Relaxed structures from a DFT study of interstitial S at the prismatic ⟨a⟩ edge dislocation in Ti (P63/mmc)

They can include metastable forms and reference structures, such as a clean host or a free molecule. Learned potentials proposed many of the starting structures, and made any amorphous part.

The defect in the dipole's cell (STi648), relaxed in PBEsol with the first 420 atoms held:
649
Lattice="39.0903 0 0 1.3669 30.2865 0 0 0 9.1859" pbc="T T T"
Ti 32.385 1.411 0.001
Ti 35.373 1.464 0.001
Ti 38.375 1.549 0.001
Ti 2.349 1.72 0.001
Ti 17.387 1.731 0.001
Ti 5.351 1.794 0.001
Ti 8.366 1.8 0.001
Ti 11.387 1.804 0.001
Ti 14.396 1.802 0.001
Ti 24.913 3.932 0.001
Ti 27.893 3.876 0.001
Ti 30.874 3.868 0.001
Ti 33.861 3.909 0.001
Ti 21.937 4.013 0.001
Ti 36.849 3.979 0.001
Ti 0.764 4.079 0.001
Ti 18.945 4.115 0.001
Ti 3.854 4.269 0.001
Ti 6.862 4.295 0.001
Ti 9.87 4.295 0.001
Ti 12.877 4.305 0.001
Ti 15.878 4.289 0.001
Ti 26.432 6.398 0.001
Ti 29.382 6.362 0.001
Ti 32.337 6.375 0.001
Ti 35.302 6.436 0.001
Ti 23.477 6.478 0.001
Ti 38.282 6.525 0.001
Ti 2.228 6.642 0.002
Ti 20.506 6.574 0.001
Ti 17.483 6.685 0.001
Ti 5.391 6.898 0.001
Ti 8.375 6.884 0.002
Ti 11.351 6.891 0.001
Ti 14.333 6.92 0.001
Ti 27.943 8.894 0.002
Ti 30.827 8.877 0.002
Ti 33.71 8.913 0.002
Ti 25.071 8.961 0.001
Ti 36.578 9 0.001
Ti 22.211 9.059 0.001
Ti 39.423 9.109 0.001
Ti 19.377 9.171 0.001
Ti 3.113 9.296 0.001
Ti 16.602 9.344 0.001
Ti 5.839 9.607 0.001
Ti 8.523 9.632 0
Ti 11.192 9.638 0.001
Ti 13.875 9.627 0
Ti 32.224 11.43 0.001
Ti 35.054 11.508 0.001
Ti 37.869 11.627 0.001
Ti 20.923 11.703 0.001
Ti 1.561 11.802 0.001
Ti 18.141 11.864 0.001
Ti 4.327 12.024 0.001
Ti 15.372 12.058 0
Ti 7.117 12.158 0
Ti 9.85 12.176 0
Ti 12.583 12.172 0
Ti 36.386 14.142 0.001
Ti 39.161 14.312 0.001
Ti 2.85 14.49 0
Ti 16.836 14.532 0
Ti 5.649 14.619 0
Ti 14.035 14.642 0
Ti 8.451 14.713 0
Ti 11.234 14.721 0
Ti 37.693 16.821 0.001
Ti 1.383 16.986 0.001
Ti 4.19 17.102 0
Ti 15.478 17.134 0
Ti 7.008 17.199 0
Ti 12.66 17.216 0
Ti 9.834 17.254 0
Ti 38.987 19.47 0.001
Ti 2.712 19.585 0
Ti 5.546 19.679 0
Ti 8.393 19.742 0
Ti 14.098 19.705 0
Ti 11.25 19.751 0
Ti 1.205 22.046 0.001
Ti 4.048 22.139 0
Ti 6.919 22.209 0
Ti 9.806 22.24 0
Ti 12.693 22.23 0
Ti 38.474 24.483 0.001
Ti 2.381 24.583 0.001
Ti 5.343 24.656 0.001
Ti 8.299 24.703 0.001
Ti 11.252 24.716 0.001
Ti 14.201 24.69 0
Ti 36.793 26.791 0.001
Ti 39.858 26.967 0.001
Ti 3.774 27.076 0.001
Ti 6.763 27.138 0.001
Ti 9.754 27.17 0.001
Ti 12.748 27.167 0.001
Ti 38.268 29.313 0.001
Ti 2.236 29.48 0.001
Ti 5.241 29.573 0.001
Ti 8.236 29.614 0.001
Ti 11.249 29.623 0.001
Ti 14.257 29.614 0.001
Ti 33.896 0.686 2.298
Ti 36.899 0.769 2.298
Ti 0.867 0.935 2.298
Ti 3.864 1.004 2.298
Ti 6.856 1.041 2.298
Ti 9.875 1.048 2.298
Ti 12.889 1.037 2.298
Ti 15.872 0.995 2.297
Ti 29.379 3.104 2.298
Ti 32.376 3.125 2.298
Ti 35.368 3.178 2.298
Ti 20.412 3.292 2.297
Ti 38.373 3.281 2.298
Ti 2.346 3.454 2.298
Ti 5.339 3.489 2.298
Ti 8.357 3.471 2.298
Ti 11.383 3.473 2.298
Ti 14.395 3.491 2.297
Ti 17.376 3.454 2.297
Ti 24.949 5.619 2.298
Ti 27.9 5.572 2.298
Ti 30.854 5.567 2.298
Ti 33.814 5.604 2.298
Ti 22 5.694 2.297
Ti 36.776 5.669 2.298
Ti 0.678 5.772 2.298
Ti 19.022 5.796 2.297
Ti 3.771 5.925 2.298
Ti 6.843 5.861 2.298
Ti 9.865 5.852 2.298
Ti 12.887 5.869 2.298
Ti 15.95 5.94 2.297
Ti 29.377 8.042 2.298
Ti 23.627 8.146 2.298
Ti 26.494 8.072 2.298
Ti 32.266 8.056 2.298
Ti 35.148 8.111 2.298
Ti 20.787 8.239 2.297
Ti 38.002 8.199 2.298
Ti 1.756 8.311 2.298
Ti 7.156 8.42 2.299
Ti 9.861 8.409 2.297
Ti 12.566 8.43 2.298
Ti 17.958 8.35 2.297
Ti 4.507 8.522 2.297
Ti 15.214 8.545 2.297
Ti 27.948 10.547 2.298
Ti 30.805 10.533 2.298
Ti 25.107 10.613 2.298
Ti 33.66 10.571 2.298
Ti 22.278 10.708 2.297
Ti 36.501 10.655 2.298
Ti 19.467 10.822 2.297
Ti 39.325 10.765 2.298
Ti 3.027 10.933 2.298
Ti 8.491 11.031 2.296
Ti 11.216 11.036 2.297
Ti 16.682 10.976 2.297
Ti 5.783 11.106 2.297
Ti 13.925 11.126 2.296
Ti 35.032 13.135 2.298
Ti 37.844 13.247 2.298
Ti 1.539 13.408 2.297
Ti 18.159 13.468 2.297
Ti 4.312 13.583 2.297
Ti 15.382 13.616 2.296
Ti 7.101 13.678 2.296
Ti 9.845 13.676 2.296
Ti 12.59 13.691 2.296
Ti 36.382 15.738 2.298
Ti 39.16 15.911 2.297
Ti 2.842 16.089 2.297
Ti 5.642 16.208 2.297
Ti 14.029 16.231 2.296
Ti 8.444 16.283 2.297
Ti 11.225 16.29 2.296
Ti 37.671 18.414 2.297
Ti 1.352 18.601 2.297
Ti 4.16 18.729 2.297
Ti 6.988 18.82 2.297
Ti 12.653 18.835 2.297
Ti 9.82 18.866 2.297
Ti 38.881 21.12 2.297
Ti 2.621 21.239 2.297
Ti 5.482 21.335 2.297
Ti 8.358 21.395 2.297
Ti 11.242 21.402 2.297
Ti 14.12 21.357 2.297
Ti 39.953 23.716 2.297
Ti 3.851 23.811 2.297
Ti 6.816 23.886 2.297
Ti 9.772 23.919 2.297
Ti 12.721 23.905 2.297
Ti 38.375 26.168 2.297
Ti 2.291 26.268 2.297
Ti 5.279 26.346 2.297
Ti 8.265 26.399 2.297
Ti 11.247 26.414 2.297
Ti 14.226 26.38 2.297
Ti 36.784 28.528 2.297
Ti 39.85 28.698 2.297
Ti 3.764 28.789 2.297
Ti 6.75 28.849 2.297
Ti 15.731 28.833 2.297
Ti 9.744 28.885 2.297
Ti 12.745 28.879 2.297
Ti 32.385 1.41 4.594
Ti 35.373 1.464 4.594
Ti 38.375 1.549 4.594
Ti 2.349 1.72 4.594
Ti 17.387 1.73 4.594
Ti 5.351 1.794 4.594
Ti 8.366 1.8 4.594
Ti 11.387 1.803 4.594
Ti 14.396 1.802 4.594
Ti 24.913 3.932 4.594
Ti 27.893 3.875 4.594
Ti 30.874 3.868 4.594
Ti 33.861 3.909 4.594
Ti 21.937 4.013 4.594
Ti 36.849 3.979 4.594
Ti 0.764 4.079 4.594
Ti 18.945 4.115 4.594
Ti 3.854 4.269 4.594
Ti 6.862 4.295 4.594
Ti 9.87 4.295 4.594
Ti 12.877 4.305 4.594
Ti 15.878 4.289 4.594
Ti 26.432 6.398 4.594
Ti 29.382 6.362 4.594
Ti 32.337 6.375 4.594
Ti 35.302 6.436 4.594
Ti 23.477 6.478 4.594
Ti 38.282 6.525 4.594
Ti 2.228 6.642 4.595
Ti 20.506 6.574 4.594
Ti 17.483 6.685 4.594
Ti 5.39 6.898 4.594
Ti 8.375 6.884 4.595
Ti 11.351 6.89 4.594
Ti 14.332 6.92 4.594
Ti 27.943 8.894 4.594
Ti 30.827 8.877 4.595
Ti 33.71 8.913 4.595
Ti 25.071 8.961 4.594
Ti 36.578 9 4.594
Ti 22.211 9.059 4.594
Ti 39.423 9.109 4.594
Ti 19.377 9.171 4.594
Ti 3.113 9.296 4.594
Ti 16.602 9.344 4.594
Ti 5.839 9.607 4.594
Ti 8.523 9.632 4.593
Ti 11.192 9.638 4.594
Ti 13.875 9.628 4.593
Ti 32.224 11.43 4.594
Ti 35.054 11.508 4.594
Ti 37.869 11.626 4.594
Ti 20.923 11.703 4.594
Ti 1.561 11.802 4.594
Ti 18.142 11.864 4.594
Ti 4.327 12.024 4.593
Ti 15.372 12.058 4.593
Ti 7.117 12.158 4.593
Ti 9.85 12.176 4.593
Ti 12.583 12.172 4.593
Ti 36.386 14.142 4.594
Ti 39.161 14.313 4.594
Ti 2.85 14.49 4.593
Ti 16.836 14.532 4.593
Ti 5.649 14.619 4.593
Ti 14.035 14.642 4.593
Ti 8.451 14.714 4.593
Ti 11.234 14.721 4.593
Ti 37.693 16.821 4.594
Ti 1.383 16.986 4.594
Ti 4.19 17.102 4.593
Ti 15.478 17.134 4.593
Ti 7.008 17.199 4.593
Ti 12.66 17.216 4.593
Ti 9.834 17.254 4.593
Ti 38.987 19.47 4.594
Ti 2.712 19.585 4.593
Ti 5.546 19.679 4.593
Ti 8.393 19.742 4.593
Ti 14.098 19.705 4.593
Ti 11.25 19.751 4.593
Ti 1.205 22.046 4.594
Ti 4.048 22.139 4.593
Ti 6.919 22.209 4.593
Ti 9.806 22.24 4.593
Ti 12.693 22.23 4.593
Ti 38.474 24.483 4.594
Ti 2.381 24.582 4.593
Ti 5.343 24.656 4.594
Ti 8.299 24.703 4.593
Ti 11.252 24.716 4.593
Ti 14.201 24.69 4.593
Ti 36.793 26.791 4.594
Ti 39.858 26.967 4.594
Ti 3.774 27.076 4.594
Ti 6.763 27.138 4.594
Ti 9.754 27.17 4.594
Ti 12.748 27.167 4.594
Ti 38.268 29.313 4.594
Ti 2.236 29.48 4.594
Ti 5.241 29.573 4.594
Ti 8.236 29.614 4.594
Ti 11.249 29.623 4.594
Ti 14.257 29.615 4.594
Ti 33.896 0.685 6.891
Ti 36.899 0.769 6.89
Ti 0.867 0.935 6.891
Ti 3.864 1.004 6.89
Ti 6.856 1.041 6.891
Ti 9.875 1.048 6.891
Ti 12.889 1.037 6.89
Ti 15.872 0.995 6.89
Ti 29.379 3.104 6.891
Ti 32.376 3.125 6.891
Ti 35.368 3.178 6.891
Ti 20.412 3.292 6.89
Ti 38.373 3.281 6.891
Ti 2.346 3.454 6.891
Ti 5.339 3.489 6.891
Ti 8.357 3.471 6.891
Ti 11.383 3.473 6.891
Ti 14.395 3.491 6.89
Ti 17.376 3.454 6.89
Ti 24.949 5.619 6.891
Ti 27.901 5.572 6.891
Ti 30.854 5.567 6.891
Ti 33.814 5.604 6.891
Ti 22 5.694 6.89
Ti 36.776 5.669 6.891
Ti 0.678 5.773 6.891
Ti 19.022 5.796 6.89
Ti 3.771 5.925 6.891
Ti 6.843 5.861 6.89
Ti 9.865 5.852 6.891
Ti 12.887 5.869 6.891
Ti 15.95 5.94 6.89
Ti 29.377 8.042 6.891
Ti 23.627 8.146 6.891
Ti 26.494 8.072 6.891
Ti 32.266 8.056 6.891
Ti 35.148 8.111 6.891
Ti 20.787 8.239 6.89
Ti 38.002 8.199 6.891
Ti 1.756 8.311 6.891
Ti 7.156 8.42 6.893
Ti 9.861 8.409 6.89
Ti 12.566 8.43 6.89
Ti 17.958 8.35 6.89
Ti 4.507 8.522 6.89
Ti 15.214 8.545 6.89
Ti 27.948 10.547 6.891
Ti 30.805 10.533 6.891
Ti 25.107 10.613 6.891
Ti 33.66 10.571 6.891
Ti 22.278 10.708 6.89
Ti 36.501 10.655 6.891
Ti 19.467 10.822 6.89
Ti 39.325 10.765 6.891
Ti 3.027 10.933 6.891
Ti 8.491 11.031 6.889
Ti 11.216 11.037 6.89
Ti 16.682 10.977 6.89
Ti 5.783 11.106 6.89
Ti 13.925 11.126 6.889
Ti 35.033 13.135 6.891
Ti 37.844 13.247 6.891
Ti 1.539 13.408 6.89
Ti 18.159 13.468 6.89
Ti 4.312 13.583 6.89
Ti 15.382 13.616 6.889
Ti 7.101 13.678 6.889
Ti 9.845 13.676 6.89
Ti 12.59 13.691 6.889
Ti 36.382 15.738 6.891
Ti 39.16 15.911 6.89
Ti 2.842 16.089 6.89
Ti 5.642 16.209 6.89
Ti 14.029 16.231 6.89
Ti 8.444 16.283 6.89
Ti 11.226 16.29 6.89
Ti 37.67 18.414 6.89
Ti 1.352 18.601 6.89
Ti 4.16 18.729 6.89
Ti 6.988 18.82 6.89
Ti 12.653 18.835 6.89
Ti 9.82 18.866 6.89
Ti 38.881 21.12 6.891
Ti 2.621 21.239 6.89
Ti 5.482 21.335 6.89
Ti 8.358 21.395 6.89
Ti 11.242 21.402 6.89
Ti 14.12 21.357 6.89
Ti 39.953 23.716 6.89
Ti 3.851 23.811 6.89
Ti 6.816 23.886 6.89
Ti 9.772 23.919 6.89
Ti 12.721 23.905 6.89
Ti 38.375 26.168 6.89
Ti 2.291 26.268 6.89
Ti 5.279 26.346 6.89
Ti 8.265 26.399 6.89
Ti 11.247 26.414 6.89
Ti 14.226 26.38 6.89
Ti 36.784 28.528 6.89
Ti 39.85 28.698 6.89
Ti 3.764 28.789 6.89
Ti 6.75 28.849 6.89
Ti 15.731 28.832 6.89
Ti 9.744 28.885 6.89
Ti 12.745 28.879 6.89
Ti 26.392 1.404 0.012
Ti 29.389 1.383 0
Ti 23.415 1.48 0.012
Ti 20.423 1.57 0.009
Ti 19.628 14.393 0.001
Ti 21.102 16.916 0.011
Ti 18.293 17.04 0.012
Ti 19.779 19.529 0.02
Ti 16.941 19.628 0.005
Ti 21.279 22.016 0.004
Ti 18.428 22.098 0.022
Ti 15.568 22.178 0.006
Ti 17.139 24.634 0.012
Ti 20.1 24.559 0.03
Ti 27.742 26.709 0.043
Ti 24.75 26.805 0.044
Ti 21.686 26.95 0.029
Ti 15.729 27.131 0.004
Ti 18.707 27.06 0.019
Ti 26.24 29.239 0.027
Ti 29.264 29.213 0.007
Ti 23.268 29.318 0.032
Ti 20.225 29.486 0.017
Ti 17.238 29.572 0.003
Ti 22.61 19.425 0.058
Ti 24.172 21.965 0.089
Ti 26.103 24.26 0.074
Ti 23.116 24.434 0.086
S 26.155 22.34 1.713
Ti 27.934 20.632 2.125
Ti 30.666 20.633 2.24
Ti 24.87 0.69 2.31
Ti 27.888 0.664 2.302
Ti 30.906 0.671 2.294
Ti 21.875 0.778 2.312
Ti 18.849 0.929 2.306
Ti 26.385 3.131 2.297
Ti 23.403 3.189 2.303
Ti 29.381 13.027 2.288
Ti 26.555 13.081 2.289
Ti 32.213 13.055 2.291
Ti 23.736 13.171 2.294
Ti 20.927 13.294 2.297
Ti 30.774 15.545 2.281
Ti 25.177 15.628 2.295
Ti 27.977 15.568 2.275
Ti 33.578 15.627 2.288
Ti 22.372 15.748 2.297
Ti 19.611 15.99 2.3
Ti 16.832 16.132 2.297
Ti 23.826 18.103 2.292
Ti 26.61 18.098 2.272
Ti 29.367 18.095 2.277
Ti 32.105 18.095 2.271
Ti 34.902 18.211 2.281
Ti 21.068 18.508 2.312
Ti 18.297 18.668 2.304
Ti 15.483 18.758 2.297
Ti 33.373 20.633 2.262
Ti 36.11 20.918 2.284
Ti 22.55 21.14 2.327
Ti 19.821 21.185 2.307
Ti 16.975 21.276 2.306
Ti 30.848 23.416 2.27
Ti 33.785 23.353 2.282
Ti 36.927 23.598 2.287
Ti 27.981 23.669 2.304
Ti 15.662 23.847 2.303
Ti 18.602 23.774 2.317
Ti 32.318 26 2.279
Ti 35.294 25.98 2.287
Ti 29.382 26.059 2.294
Ti 20.158 26.244 2.337
Ti 17.191 26.315 2.311
Ti 24.713 28.541 2.347
Ti 27.752 28.506 2.297
Ti 30.802 28.506 2.295
Ti 33.803 28.479 2.292
Ti 21.669 28.685 2.322
Ti 18.695 28.772 2.31
Ti 25.031 20.435 2.372
Ti 21.551 23.694 2.36
Ti 26.217 26.079 2.359
Ti 23.095 26.181 2.359
Ti 24.539 23.713 2.606
Ti 26.626 21.899 4.24
Ti 30.741 19.24 4.534
Ti 27.992 19.311 4.473
Ti 29.352 21.898 4.466
Ti 32.065 21.857 4.496
Ti 26.392 1.417 4.596
Ti 29.393 1.384 4.599
Ti 23.412 1.472 4.606
Ti 20.423 1.575 4.605
Ti 29.389 11.412 4.591
Ti 26.56 11.466 4.593
Ti 23.731 11.558 4.597
Ti 27.999 13.998 4.583
Ti 30.788 13.972 4.58
Ti 33.585 14.035 4.586
Ti 25.198 14.063 4.593
Ti 22.388 14.187 4.597
Ti 19.626 14.391 4.597
Ti 26.649 16.593 4.58
Ti 29.383 16.575 4.562
Ti 32.127 16.579 4.571
Ti 23.832 16.662 4.612
Ti 34.922 16.657 4.582
Ti 21.092 16.908 4.601
Ti 18.29 17.037 4.592
Ti 25.292 19.095 4.63
Ti 33.454 19.146 4.56
Ti 36.206 19.304 4.585
Ti 22.591 19.415 4.57
Ti 19.759 19.53 4.603
Ti 16.933 19.624 4.605
Ti 34.72 21.731 4.565
Ti 37.461 21.933 4.584
Ti 21.218 21.997 4.641
Ti 18.411 22.094 4.611
Ti 15.563 22.177 4.6
Ti 35.386 24.333 4.582
Ti 32.354 24.421 4.571
Ti 29.372 24.462 4.6
Ti 17.133 24.632 4.613
Ti 20.055 24.554 4.638
Ti 24.71 26.757 4.638
Ti 27.771 26.809 4.588
Ti 30.842 26.837 4.598
Ti 33.834 26.787 4.587
Ti 15.724 27.131 4.599
Ti 18.688 27.072 4.617
Ti 26.263 29.241 4.609
Ti 29.259 29.223 4.604
Ti 23.246 29.331 4.622
Ti 32.304 29.251 4.588
Ti 35.29 29.262 4.595
Ti 20.222 29.487 4.614
Ti 17.236 29.576 4.601
Ti 23.966 21.883 4.692
Ti 26.304 24.44 4.698
Ti 22.971 24.501 4.713
Ti 21.679 26.985 4.653
Ti 28.129 20.59 6.747
Ti 29.399 18.074 6.82
Ti 30.759 20.63 6.804
Ti 33.407 20.627 6.848
Ti 25.377 20.795 6.765
Ti 24.879 0.68 6.903
Ti 27.869 0.661 6.896
Ti 30.904 0.666 6.891
Ti 21.884 0.771 6.91
Ti 18.85 0.927 6.899
Ti 26.383 3.125 6.895
Ti 23.404 3.187 6.893
Ti 29.382 13.028 6.879
Ti 26.555 13.091 6.883
Ti 32.214 13.053 6.884
Ti 23.738 13.194 6.887
Ti 20.929 13.304 6.89
Ti 30.779 15.54 6.866
Ti 27.989 15.577 6.878
Ti 33.582 15.622 6.875
Ti 25.191 15.68 6.871
Ti 22.372 15.787 6.895
Ti 19.61 16.003 6.896
Ti 16.838 16.137 6.892
Ti 32.126 18.094 6.851
Ti 26.661 18.155 6.865
Ti 34.907 18.206 6.873
Ti 23.824 18.275 6.892
Ti 21.112 18.536 6.906
Ti 18.313 18.653 6.901
Ti 15.484 18.758 6.894
Ti 36.113 20.929 6.875
Ti 22.663 21.018 6.941
Ti 19.826 21.166 6.917
Ti 16.982 21.278 6.903
Ti 33.778 23.346 6.876
Ti 27.857 23.394 6.874
Ti 30.815 23.394 6.862
Ti 36.93 23.6 6.882
Ti 15.662 23.846 6.898
Ti 18.618 23.754 6.921
Ti 29.272 26.03 6.87
Ti 32.293 25.967 6.876
Ti 35.292 25.977 6.882
Ti 20.174 26.228 6.916
Ti 17.198 26.313 6.905
Ti 24.726 28.526 6.915
Ti 27.738 28.467 6.926
Ti 30.79 28.508 6.886
Ti 33.786 28.473 6.882
Ti 21.692 28.685 6.928
Ti 18.706 28.765 6.906
Ti 24.687 23.544 6.953
Ti 21.611 23.659 6.955
Ti 26.272 26.002 6.957
Ti 23.188 26.13 6.966
Ti 26.865 21.599 8.799
Ti 29.447 21.85 9.044
Ti 28.089 19.079 9.11
Ti 25.31 19.179 9.117
Ti 30.763 19.221 9.135
Ti 32.091 21.852 9.124
Ti 29.36 24.446 9.133
Ti 29.389 11.413 9.184
Ti 26.558 11.465 9.184
Ti 23.732 11.56 9.182
Ti 28.003 13.988 9.174
Ti 30.788 13.97 9.175
Ti 33.588 14.035 9.18
Ti 25.195 14.071 9.172
Ti 22.389 14.188 9.183
Ti 26.628 16.58 9.166
Ti 29.415 16.569 9.162
Ti 32.143 16.566 9.165
Ti 23.85 16.675 9.16
Ti 34.925 16.652 9.177
Ti 33.46 19.136 9.16
Ti 36.208 19.301 9.175
Ti 34.724 21.724 9.172
Ti 37.461 21.932 9.18
Ti 35.381 24.331 9.173
Ti 32.35 24.421 9.172
Ti 30.811 26.828 9.156
Ti 33.829 26.79 9.171
Ti 32.301 29.24 9.183
Ti 35.285 29.261 9.182
